Relaxed structures from a DFT study of Si2H6 adsorbed on Rh(111) precovered with 1.9 acac per nm²

They can include metastable forms and reference structures, such as a clean host or a free molecule. Learned potentials proposed many of the starting structures, and made any amorphous part.

A slab (C15H27O6Rh100Si2), relaxed in rev-vdW-DF2 with the first 50 atoms held:
150
Lattice="13.4753 0 0 -6.7377 11.67 0 0 0 27.5" pbc="T T F"
Rh 0 1.556 6
Rh 2.695 1.556 6
Rh 5.39 1.556 6
Rh 8.085 1.556 6
Rh 10.78 1.556 6
Rh -1.347 3.89 6
Rh 1.348 3.89 6
Rh 4.043 3.89 6
Rh 6.738 3.89 6
Rh 9.433 3.89 6
Rh -2.695 6.224 6
Rh 0 6.224 6
Rh 2.695 6.224 6
Rh 5.39 6.224 6
Rh 8.085 6.224 6
Rh -4.043 8.558 6
Rh -1.347 8.558 6
Rh 1.348 8.558 6
Rh 4.043 8.558 6
Rh 6.738 8.558 6
Rh -5.39 10.892 6
Rh -2.695 10.892 6
Rh 0 10.892 6
Rh 2.695 10.892 6
Rh 5.39 10.892 6
Rh 1.348 0.778 8.2
Rh 4.043 0.778 8.2
Rh 6.738 0.778 8.2
Rh 9.433 0.778 8.2
Rh 12.128 0.778 8.2
Rh 0 3.112 8.2
Rh 2.695 3.112 8.2
Rh 5.39 3.112 8.2
Rh 8.085 3.112 8.2
Rh 10.78 3.112 8.2
Rh -1.347 5.446 8.2
Rh 1.348 5.446 8.2
Rh 4.043 5.446 8.2
Rh 6.738 5.446 8.2
Rh 9.433 5.446 8.2
Rh -2.695 7.78 8.2
Rh 0 7.78 8.2
Rh 2.695 7.78 8.2
Rh 5.39 7.78 8.2
Rh 8.085 7.78 8.2
Rh -4.043 10.114 8.2
Rh -1.347 10.114 8.2
Rh 1.348 10.114 8.2
Rh 4.043 10.114 8.2
Rh 6.738 10.114 8.2
Rh 0.002 4.667 10.349
Rh 1.357 6.996 10.349
Rh 6.743 6.998 10.349
Rh -5.386 9.336 10.35
Rh 2.696 9.335 10.344
Rh 0.026 0.009 10.415
Rh 2.699 0.002 10.351
Rh 5.373 0.003 10.406
Rh 10.792 -0.001 10.358
Rh 1.335 2.329 10.382
Rh 4.045 2.341 10.368
Rh 6.732 2.316 10.365
Rh 9.457 2.323 10.38
Rh 12.127 2.326 10.367
Rh -2.695 4.681 10.382
Rh 2.722 4.656 10.386
Rh 5.394 4.668 10.36
Rh 8.085 4.656 10.353
Rh -1.358 7.005 10.369
Rh 4.061 7.025 10.426
Rh 9.425 6.974 10.409
Rh -2.696 9.328 10.353
Rh -0.026 9.322 10.382
Rh 5.398 9.347 10.355
Rh 1.357 11.653 10.383
Rh 2.679 1.592 12.501
Rh 8.095 1.559 12.511
Rh -1.34 3.911 12.506
Rh 1.348 3.913 12.523
Rh 9.433 3.878 12.509
Rh 0.021 6.212 12.503
Rh 2.687 6.224 12.523
Rh 1.318 8.53 12.508
Rh -4.059 8.552 12.54
Rh 6.738 8.587 12.492
Rh -0.011 10.884 12.515
Rh 2.623 10.859 12.547
Rh -2.701 10.951 12.547
Rh 0.002 1.574 12.61
Rh 5.416 1.563 12.581
Rh 6.763 3.88 12.553
Rh -2.716 6.214 12.603
Rh 8.046 6.223 12.591
Rh 5.384 6.311 12.558
Rh 4.007 8.593 12.607
Rh -5.361 10.891 12.597
Rh 5.409 10.885 12.557
Rh 10.775 1.55 12.698
Rh 4.059 3.902 12.709
Rh -1.356 8.554 12.7
O 6.577 5.931 14.273
O 3.539 10.018 14.26
O -3.907 10.556 14.276
C 6.389 4.575 14.502
C -3.677 9.205 14.501
C 4.609 10.875 14.501
C 10.877 0.616 14.645
O -0.418 1.658 14.627
O 5.233 1.851 14.596
O -2.412 6.51 14.614
C -2.218 8.919 14.649
C 4.938 4.242 14.656
C 11.749 1.745 14.805
C 4.457 2.898 14.807
C -1.685 7.596 14.817
H 9.876 0.712 15.089
H 4.336 5.034 15.124
H -1.64 9.739 15.097
H 2.668 1.737 15.152
H -1.771 3.887 15.159
H 0.16 6.542 15.196
H 7.813 8.72 15.205
H 8.38 4.347 15.279
H 5.776 9.273 15.322
H 7.312 2.921 15.547
H 10.164 3.042 15.51
C 7.359 4.018 15.522
C -4.617 8.579 15.506
C 5.564 10.331 15.537
C 3.189 2.618 15.568
C 11.257 2.959 15.553
H 2.507 3.478 15.565
C -0.416 7.388 15.606
H 9.059 7.504 15.6
H 0.217 8.285 15.617
H 6.5 10.905 15.552
H 7.097 4.411 16.522
H -4.468 9.068 16.488
H 5.092 10.393 16.535
H 3.462 2.369 16.61
H 11.556 2.866 16.612
H 0.493 4.243 16.614
H -0.694 7.128 16.643
H 1.373 0.694 17.226
H 12.526 0.989 17.875
Si 0.66 3.745 18.011
Si 0.455 1.41 18.158
H 2.001 4.175 18.512
H -0.386 4.385 18.867
H 0.779 0.997 19.558

A slab (C15H27O6Rh100Si2), relaxed in rev-vdW-DF2 with the first 50 atoms held:
150
Lattice="13.4753 0 0 -6.7377 11.67 0 0 0 27.5" pbc="T T F"
Rh 0 1.556 6
Rh 2.695 1.556 6
Rh 5.39 1.556 6
Rh 8.085 1.556 6
Rh 10.78 1.556 6
Rh -1.347 3.89 6
Rh 1.348 3.89 6
Rh 4.043 3.89 6
Rh 6.738 3.89 6
Rh 9.433 3.89 6
Rh -2.695 6.224 6
Rh 0 6.224 6
Rh 2.695 6.224 6
Rh 5.39 6.224 6
Rh 8.085 6.224 6
Rh -4.043 8.558 6
Rh -1.347 8.558 6
Rh 1.348 8.558 6
Rh 4.043 8.558 6
Rh 6.738 8.558 6
Rh -5.39 10.892 6
Rh -2.695 10.892 6
Rh 0 10.892 6
Rh 2.695 10.892 6
Rh 5.39 10.892 6
Rh 1.348 0.778 8.2
Rh 4.043 0.778 8.2
Rh 6.738 0.778 8.2
Rh 9.433 0.778 8.2
Rh 12.128 0.778 8.2
Rh 0 3.112 8.2
Rh 2.695 3.112 8.2
Rh 5.39 3.112 8.2
Rh 8.085 3.112 8.2
Rh 10.78 3.112 8.2
Rh -1.347 5.446 8.2
Rh 1.348 5.446 8.2
Rh 4.043 5.446 8.2
Rh 6.738 5.446 8.2
Rh 9.433 5.446 8.2
Rh -2.695 7.78 8.2
Rh 0 7.78 8.2
Rh 2.695 7.78 8.2
Rh 5.39 7.78 8.2
Rh 8.085 7.78 8.2
Rh -4.043 10.114 8.2
Rh -1.347 10.114 8.2
Rh 1.348 10.114 8.2
Rh 4.043 10.114 8.2
Rh 6.738 10.114 8.2
Rh 2.699 0.001 10.348
Rh 0.001 4.668 10.349
Rh 1.357 6.997 10.35
Rh -5.386 9.335 10.349
Rh 2.697 9.335 10.346
Rh 0.025 0.006 10.411
Rh 5.374 0.003 10.406
Rh 10.792 0 10.359
Rh 1.336 2.329 10.379
Rh 4.046 2.342 10.366
Rh 6.731 2.315 10.367
Rh 9.456 2.322 10.381
Rh 12.126 2.326 10.368
Rh -2.696 4.68 10.382
Rh 2.721 4.658 10.384
Rh 5.393 4.668 10.359
Rh 8.085 4.654 10.353
Rh -1.358 7.005 10.369
Rh 4.062 7.025 10.429
Rh 6.743 6.997 10.351
Rh 9.424 6.971 10.408
Rh -2.696 9.328 10.352
Rh -0.026 9.322 10.384
Rh 5.398 9.347 10.356
Rh 1.358 11.653 10.384
Rh 2.68 1.593 12.496
Rh 8.095 1.557 12.513
Rh -1.341 3.911 12.508
Rh 1.345 3.914 12.52
Rh 6.755 3.875 12.545
Rh 9.433 3.877 12.512
Rh 0.021 6.213 12.504
Rh 2.685 6.226 12.524
Rh 1.319 8.532 12.51
Rh -4.057 8.552 12.532
Rh 6.738 8.585 12.494
Rh -0.01 10.886 12.517
Rh -2.7 10.951 12.543
Rh 0.006 1.57 12.595
Rh 5.41 1.564 12.591
Rh -2.717 6.213 12.603
Rh 8.047 6.217 12.593
Rh 5.386 6.31 12.564
Rh 4.007 8.594 12.609
Rh -5.36 10.89 12.594
Rh 2.627 10.863 12.551
Rh 5.411 10.885 12.558
Rh 10.778 1.555 12.703
Rh 4.051 3.905 12.705
Rh -1.356 8.554 12.703
O 6.585 5.9 14.283
O 3.542 10.044 14.267
O -3.907 10.564 14.269
C 6.375 4.545 14.498
C -3.68 9.212 14.489
C 4.62 10.89 14.507
O -0.358 1.619 14.615
O 5.146 1.841 14.604
O -2.43 6.513 14.616
C 10.912 0.641 14.654
C 4.918 4.239 14.657
C -2.224 8.921 14.65
C 11.823 1.736 14.834
C 4.403 2.909 14.822
C -1.698 7.595 14.821
H 9.921 0.754 15.115
H 4.336 5.049 15.119
H -1.645 9.738 15.102
H 2.57 1.817 15.178
H -1.672 3.878 15.179
H 0.135 6.527 15.211
H 7.798 8.742 15.162
H 8.368 4.263 15.264
H 5.765 9.279 15.349
H 7.281 2.844 15.479
C 7.341 3.94 15.494
H 9.023 7.503 15.542
C -4.637 8.582 15.472
C 3.131 2.671 15.596
C 11.403 2.95 15.623
H 2.481 3.556 15.612
C -0.434 7.381 15.616
H 0.208 8.272 15.625
C 5.563 10.34 15.552
H 6.504 10.906 15.571
H 10.311 3.035 15.7
H 7.082 4.291 16.512
H -4.493 9.049 16.466
H 5.081 10.413 16.546
H 3.403 2.403 16.633
H -1.647 2.862 16.639
H -0.719 7.131 16.654
H 6.717 7.113 17.094
H 9.868 5.293 17.216
H -3.14 7.446 18.224
Si 9.532 6.193 18.358
Si 7.233 6.672 18.423
H 6.48 5.449 18.838
H 6.968 7.745 19.429
H 9.932 5.52 19.632

A slab (C15H27O6Rh100Si2), relaxed in rev-vdW-DF2 with the first 50 atoms held:
150
Lattice="13.4753 0 0 -6.7377 11.67 0 0 0 27.5" pbc="T T F"
Rh 0 1.556 6
Rh 2.695 1.556 6
Rh 5.39 1.556 6
Rh 8.085 1.556 6
Rh 10.78 1.556 6
Rh -1.347 3.89 6
Rh 1.348 3.89 6
Rh 4.043 3.89 6
Rh 6.738 3.89 6
Rh 9.433 3.89 6
Rh -2.695 6.224 6
Rh 0 6.224 6
Rh 2.695 6.224 6
Rh 5.39 6.224 6
Rh 8.085 6.224 6
Rh -4.043 8.558 6
Rh -1.347 8.558 6
Rh 1.348 8.558 6
Rh 4.043 8.558 6
Rh 6.738 8.558 6
Rh -5.39 10.892 6
Rh -2.695 10.892 6
Rh 0 10.892 6
Rh 2.695 10.892 6
Rh 5.39 10.892 6
Rh 1.348 0.778 8.2
Rh 4.043 0.778 8.2
Rh 6.738 0.778 8.2
Rh 9.433 0.778 8.2
Rh 12.128 0.778 8.2
Rh 0 3.112 8.2
Rh 2.695 3.112 8.2
Rh 5.39 3.112 8.2
Rh 8.085 3.112 8.2
Rh 10.78 3.112 8.2
Rh -1.347 5.446 8.2
Rh 1.348 5.446 8.2
Rh 4.043 5.446 8.2
Rh 6.738 5.446 8.2
Rh 9.433 5.446 8.2
Rh -2.695 7.78 8.2
Rh 0 7.78 8.2
Rh 2.695 7.78 8.2
Rh 5.39 7.78 8.2
Rh 8.085 7.78 8.2
Rh -4.043 10.114 8.2
Rh -1.347 10.114 8.2
Rh 1.348 10.114 8.2
Rh 4.043 10.114 8.2
Rh 6.738 10.114 8.2
Rh 2.699 0.001 10.349
Rh 0.001 4.667 10.348
Rh 1.357 6.997 10.349
Rh -5.385 9.334 10.349
Rh 2.697 9.335 10.344
Rh 0.026 0.006 10.411
Rh 5.373 0.004 10.407
Rh 10.792 0 10.359
Rh 1.336 2.329 10.379
Rh 4.046 2.342 10.367
Rh 6.731 2.315 10.368
Rh 9.456 2.322 10.382
Rh 12.126 2.326 10.367
Rh -2.696 4.681 10.384
Rh 2.721 4.657 10.384
Rh 5.393 4.668 10.36
Rh 8.085 4.654 10.355
Rh -1.358 7.005 10.368
Rh 4.062 7.025 10.427
Rh 6.744 6.997 10.35
Rh 9.425 6.971 10.411
Rh -2.697 9.328 10.352
Rh -0.025 9.323 10.382
Rh 5.398 9.346 10.355
Rh 1.358 11.654 10.384
Rh 2.68 1.593 12.497
Rh 8.095 1.558 12.514
Rh -1.34 3.91 12.508
Rh 1.346 3.913 12.52
Rh 9.434 3.878 12.514
Rh 0.021 6.212 12.501
Rh 2.686 6.225 12.522
Rh -4.057 8.549 12.537
Rh 1.319 8.533 12.507
Rh 6.739 8.584 12.493
Rh -0.01 10.888 12.516
Rh 2.626 10.862 12.55
Rh -2.703 10.953 12.545
Rh 0.006 1.569 12.594
Rh 5.41 1.565 12.594
Rh 6.756 3.876 12.551
Rh -2.711 6.214 12.612
Rh 8.049 6.217 12.594
Rh 5.386 6.31 12.561
Rh 4.008 8.593 12.608
Rh -5.362 10.888 12.595
Rh 5.41 10.883 12.555
Rh 10.778 1.553 12.704
Rh 4.051 3.905 12.705
Rh -1.355 8.559 12.695
O 6.578 5.91 14.278
O 3.542 10.027 14.264
O -3.92 10.556 14.272
C 6.372 4.555 14.502
C -3.677 9.207 14.497
C 4.618 10.876 14.502
C 10.905 0.624 14.648
O -0.368 1.612 14.61
O 5.145 1.847 14.605
O -2.363 6.526 14.619
C -2.215 8.941 14.643
C 4.916 4.246 14.657
C 11.809 1.725 14.82
C 4.401 2.915 14.822
C -1.651 7.63 14.797
H 9.913 0.735 15.109
H 4.33 5.054 15.116
H -1.646 9.772 15.082
H 2.567 1.823 15.176
H -1.668 3.861 15.199
H 0.201 6.587 15.186
H 7.815 8.708 15.193
H 8.368 4.256 15.252
H 5.776 9.272 15.341
H 7.248 2.878 15.549
C 7.336 3.973 15.513
H 0.277 8.354 15.498
C -4.615 8.566 15.494
C 5.566 10.332 15.546
C 3.128 2.676 15.595
C 11.382 2.931 15.615
H 2.478 3.562 15.61
C -0.36 7.46 15.562
H 9.064 7.49 15.572
H 6.503 10.903 15.564
H 10.29 3.026 15.666
H 7.107 4.386 16.513
H -4.468 9.038 16.483
H 5.085 10.4 16.54
H 3.399 2.409 16.632
H 11.78 2.812 16.64
H -0.601 7.273 16.623
H 9.829 5.284 17.162
H -0.002 4.85 17.662
H -2.716 7.351 18.03
Si -2.962 5.908 18.329
Si -0.94 4.824 18.824
H -1.197 3.397 19.187
H 9.613 5.827 19.519
H -0.278 5.492 19.984

A slab (C15H27O6Rh100Si2), relaxed in rev-vdW-DF2 with the first 50 atoms held:
150
Lattice="13.4753 0 0 -6.7377 11.67 0 0 0 27.5" pbc="T T F"
Rh 0 1.556 6
Rh 2.695 1.556 6
Rh 5.39 1.556 6
Rh 8.085 1.556 6
Rh 10.78 1.556 6
Rh -1.347 3.89 6
Rh 1.348 3.89 6
Rh 4.043 3.89 6
Rh 6.738 3.89 6
Rh 9.433 3.89 6
Rh -2.695 6.224 6
Rh 0 6.224 6
Rh 2.695 6.224 6
Rh 5.39 6.224 6
Rh 8.085 6.224 6
Rh -4.043 8.558 6
Rh -1.347 8.558 6
Rh 1.348 8.558 6
Rh 4.043 8.558 6
Rh 6.738 8.558 6
Rh -5.39 10.892 6
Rh -2.695 10.892 6
Rh 0 10.892 6
Rh 2.695 10.892 6
Rh 5.39 10.892 6
Rh 1.348 0.778 8.2
Rh 4.043 0.778 8.2
Rh 6.738 0.778 8.2
Rh 9.433 0.778 8.2
Rh 12.128 0.778 8.2
Rh 0 3.112 8.2
Rh 2.695 3.112 8.2
Rh 5.39 3.112 8.2
Rh 8.085 3.112 8.2
Rh 10.78 3.112 8.2
Rh -1.347 5.446 8.2
Rh 1.348 5.446 8.2
Rh 4.043 5.446 8.2
Rh 6.738 5.446 8.2
Rh 9.433 5.446 8.2
Rh -2.695 7.78 8.2
Rh 0 7.78 8.2
Rh 2.695 7.78 8.2
Rh 5.39 7.78 8.2
Rh 8.085 7.78 8.2
Rh -4.043 10.114 8.2
Rh -1.347 10.114 8.2
Rh 1.348 10.114 8.2
Rh 4.043 10.114 8.2
Rh 6.738 10.114 8.2
Rh 2.696 0.003 10.35
Rh 8.082 4.658 10.346
Rh 10.79 0.002 10.374
Rh -1.339 2.331 10.361
Rh 1.339 2.34 10.376
Rh 4.045 2.342 10.369
Rh 6.728 2.308 10.359
Rh 9.442 2.323 10.359
Rh -2.696 4.681 10.371
Rh 0.007 4.675 10.355
Rh 2.718 4.654 10.395
Rh 5.389 4.664 10.358
Rh -1.354 7.004 10.39
Rh 1.355 7.002 10.377
Rh 4.043 6.989 10.404
Rh 6.731 7.001 10.35
Rh 9.414 6.973 10.394
Rh -2.692 9.327 10.354
Rh -0.013 9.318 10.389
Rh 2.687 9.34 10.369
Rh 8.082 9.335 10.352
Rh 5.395 9.359 10.351
Rh 1.355 11.647 10.38
Rh -6.727 11.668 10.425
Rh -1.364 11.665 10.41
Rh 2.682 1.592 12.497
Rh 8.097 1.563 12.5
Rh -1.355 3.914 12.504
Rh 1.347 3.887 12.537
Rh 6.762 3.866 12.528
Rh 9.425 3.885 12.495
Rh -4.082 8.552 12.521
Rh 4.05 8.588 12.531
Rh 6.716 8.615 12.499
Rh -2.707 10.942 12.549
Rh -0.014 10.897 12.521
Rh 0.021 1.572 12.583
Rh 5.414 1.554 12.582
Rh 10.785 1.608 12.599
Rh -2.742 6.204 12.6
Rh -0.031 6.204 12.567
Rh 8.035 6.226 12.586
Rh 5.402 6.286 12.559
Rh 1.34 8.585 12.578
Rh -5.372 10.905 12.586
Rh 2.663 10.896 12.609
Rh 4.079 3.884 12.707
Rh 2.701 6.222 12.66
Rh -1.424 8.585 12.707
Rh 5.356 10.909 12.652
H -0.039 7.776 13.54
H 1.38 5.426 13.594
O 6.625 5.878 14.275
O -3.874 10.551 14.284
C 6.435 4.515 14.488
Si 3.301 7.577 14.47
C -3.797 9.19 14.483
O 5.212 1.793 14.606
C -2.364 8.698 14.647
O 3.234 10.752 14.558
C 4.445 11.338 14.637
C 11.035 1.166 14.669
O -0.119 1.749 14.678
C 4.984 4.189 14.661
O -2.655 6.317 14.708
C 4.479 2.859 14.841
C 12.14 2.038 14.973
H 10.08 1.466 15.126
H 4.399 4.987 15.133
H 7.623 9.032 15.102
H 2.644 1.776 15.207
H 8.449 4.208 15.196
H -1.772 9.453 15.193
C -2.318 7.376 15.295
H -0.905 4.094 15.441
C -4.862 8.688 15.437
H 7.328 2.838 15.52
C 7.42 3.933 15.48
H 4.3 7.019 15.471
H 8.588 7.59 15.491
H 0.812 9.605 15.465
H 5.427 9.605 15.477
C 3.212 2.625 15.624
H 2.567 3.514 15.647
C 5.378 10.691 15.644
H 6.386 11.122 15.595
C -1.561 3.282 15.79
H 10.869 3.614 15.763
Si 1.868 8.681 15.98
H -4.681 9.104 16.447
H 7.211 4.349 16.484
H 3.492 2.353 16.657
C -1.914 7.278 16.732
H 1.159 7.562 16.702
H 4.965 10.862 16.658
H -1.287 3.051 16.835
H -0.845 7.529 16.821
H 2.687 9.372 17.026
H -2.081 6.264 17.114
H -2.466 8.015 17.336
